Relaxed structures from a DFT study of SiF2 adsorbed on Mo(111)

They can include metastable forms and reference structures, such as a clean host or a free molecule. Learned potentials proposed many of the starting structures, and made any amorphous part.

A slab (F2Mo84Si), relaxed in rev-vdW-DF2 with the first 42 atoms held:
87
Lattice="11.7814 0 0 -5.8907 10.203 0 0 0 25" pbc="T T F"
Mo 9.257 0.486 6
Mo 1.683 1.943 6
Mo 5.891 3.401 6
Mo -1.683 4.859 6
Mo 2.525 6.316 6
Mo 6.732 7.774 6
Mo -0.841 9.231 6
Mo 6.732 0.972 6.909
Mo -0.841 2.429 6.909
Mo 3.366 3.887 6.909
Mo 7.574 5.344 6.909
Mo 0 6.802 6.909
Mo 4.208 8.26 6.909
Mo -3.366 9.717 6.909
Mo 0 0 7.818
Mo 4.208 1.458 7.818
Mo 8.415 2.915 7.818
Mo 0.842 4.373 7.818
Mo 5.049 5.83 7.818
Mo -2.525 7.288 7.818
Mo 1.683 8.745 7.818
Mo 9.257 0.486 8.727
Mo 1.683 1.943 8.727
Mo 5.891 3.401 8.727
Mo -1.683 4.859 8.727
Mo 2.525 6.316 8.727
Mo 6.732 7.774 8.727
Mo -0.841 9.231 8.727
Mo 6.732 0.972 9.636
Mo -0.841 2.429 9.636
Mo 3.366 3.887 9.636
Mo 7.574 5.344 9.636
Mo 0 6.802 9.636
Mo 4.208 8.26 9.636
Mo -3.366 9.717 9.636
Mo 0 0 10.545
Mo 4.208 1.458 10.545
Mo 8.415 2.915 10.545
Mo 0.842 4.373 10.545
Mo 5.049 5.83 10.545
Mo -2.525 7.288 10.545
Mo 1.683 8.745 10.545
Mo 9.255 0.486 11.466
Mo 1.681 1.942 11.467
Mo 5.892 3.4 11.468
Mo -1.686 4.863 11.467
Mo 2.524 6.314 11.457
Mo 6.734 7.775 11.466
Mo -0.841 9.235 11.467
Mo 6.728 0.967 12.406
Mo -0.845 2.422 12.394
Mo 3.368 3.877 12.399
Mo 7.577 5.344 12.396
Mo -0.006 6.801 12.397
Mo 4.208 8.259 12.398
Mo -3.369 9.711 12.403
Mo 4.198 1.466 13.288
Mo 8.414 2.918 13.291
Mo 0.828 4.367 13.274
Mo 5.053 5.831 13.277
Mo -2.521 7.286 13.297
Mo 1.679 8.743 13.276
Mo 5.876 10.195 13.294
Mo 2.524 6.301 14.209
Mo 9.226 0.485 14.291
Mo 1.656 1.943 14.285
Mo 5.889 3.424 14.288
Mo -1.667 4.852 14.294
Mo 6.729 7.758 14.287
Mo -0.84 9.252 14.296
Mo 6.715 0.997 15.027
Mo -0.85 2.421 15.022
Mo 3.359 3.876 15.021
Mo 7.571 5.346 15.025
Mo -0.016 6.806 15.038
Mo 4.209 8.264 15.037
Mo -3.376 9.715 15.018
Mo 4.18 1.473 15.74
Mo 8.41 2.923 15.743
Mo 11.763 0.002 15.752
Mo 0.808 4.323 15.799
Mo 5.086 5.809 15.802
Mo -2.53 7.299 15.752
Mo 1.679 8.722 15.78
Si 2.437 6.514 16.738
F 1.543 5.364 17.698
F 3.859 6.169 17.693

A slab (F2Mo84Si), relaxed in rev-vdW-DF2 with the first 42 atoms held:
87
Lattice="11.7814 0 0 -5.8907 10.203 0 0 0 25" pbc="T T F"
Mo 9.257 0.486 6
Mo 1.683 1.943 6
Mo 5.891 3.401 6
Mo -1.683 4.859 6
Mo 2.525 6.316 6
Mo 6.732 7.774 6
Mo -0.841 9.231 6
Mo 6.732 0.972 6.909
Mo -0.841 2.429 6.909
Mo 3.366 3.887 6.909
Mo 7.574 5.344 6.909
Mo 0 6.802 6.909
Mo 4.208 8.26 6.909
Mo -3.366 9.717 6.909
Mo 0 0 7.818
Mo 4.208 1.458 7.818
Mo 8.415 2.915 7.818
Mo 0.842 4.373 7.818
Mo 5.049 5.83 7.818
Mo -2.525 7.288 7.818
Mo 1.683 8.745 7.818
Mo 9.257 0.486 8.727
Mo 1.683 1.943 8.727
Mo 5.891 3.401 8.727
Mo -1.683 4.859 8.727
Mo 2.525 6.316 8.727
Mo 6.732 7.774 8.727
Mo -0.841 9.231 8.727
Mo 6.732 0.972 9.636
Mo -0.841 2.429 9.636
Mo 3.366 3.887 9.636
Mo 7.574 5.344 9.636
Mo 0 6.802 9.636
Mo 4.208 8.26 9.636
Mo -3.366 9.717 9.636
Mo 0 0 10.545
Mo 4.208 1.458 10.545
Mo 8.415 2.915 10.545
Mo 0.842 4.373 10.545
Mo 5.049 5.83 10.545
Mo -2.525 7.288 10.545
Mo 1.683 8.745 10.545
Mo 9.256 0.484 11.468
Mo 1.685 1.944 11.469
Mo 5.891 3.398 11.466
Mo -1.685 4.857 11.463
Mo 2.521 6.317 11.465
Mo 6.731 7.777 11.465
Mo -0.841 9.231 11.466
Mo 7.571 5.338 12.341
Mo 6.734 0.968 12.403
Mo -0.844 2.423 12.402
Mo 3.364 3.888 12.401
Mo -0.006 6.802 12.4
Mo 4.204 8.248 12.398
Mo -3.365 9.708 12.401
Mo 11.774 -0.001 13.292
Mo 4.199 1.458 13.293
Mo 8.41 2.917 13.293
Mo 0.838 4.376 13.293
Mo 5.051 5.826 13.277
Mo -2.536 7.275 13.286
Mo 1.68 8.742 13.296
Mo 6.728 7.762 14.241
Mo 9.249 0.486 14.297
Mo 1.674 1.945 14.284
Mo 5.867 3.403 14.267
Mo -1.674 4.868 14.263
Mo 2.528 6.309 14.288
Mo -0.855 9.217 14.278
Mo 6.721 0.976 15.02
Mo -0.852 2.435 15.025
Mo 3.362 3.889 15.032
Mo 7.594 5.321 15.017
Mo -0.028 6.811 15.031
Mo 4.213 8.245 15.03
Mo -3.366 9.7 15.016
Mo 11.773 0.004 15.736
Mo 4.203 1.448 15.741
Mo 0.838 4.378 15.742
Mo 1.673 8.737 15.742
Mo 8.416 2.915 15.762
Mo 5.035 5.856 15.819
Mo -2.547 7.284 15.823
Si 7.059 6.013 17.374
F -3.775 7.372 17.812
F 7.307 5.153 18.73
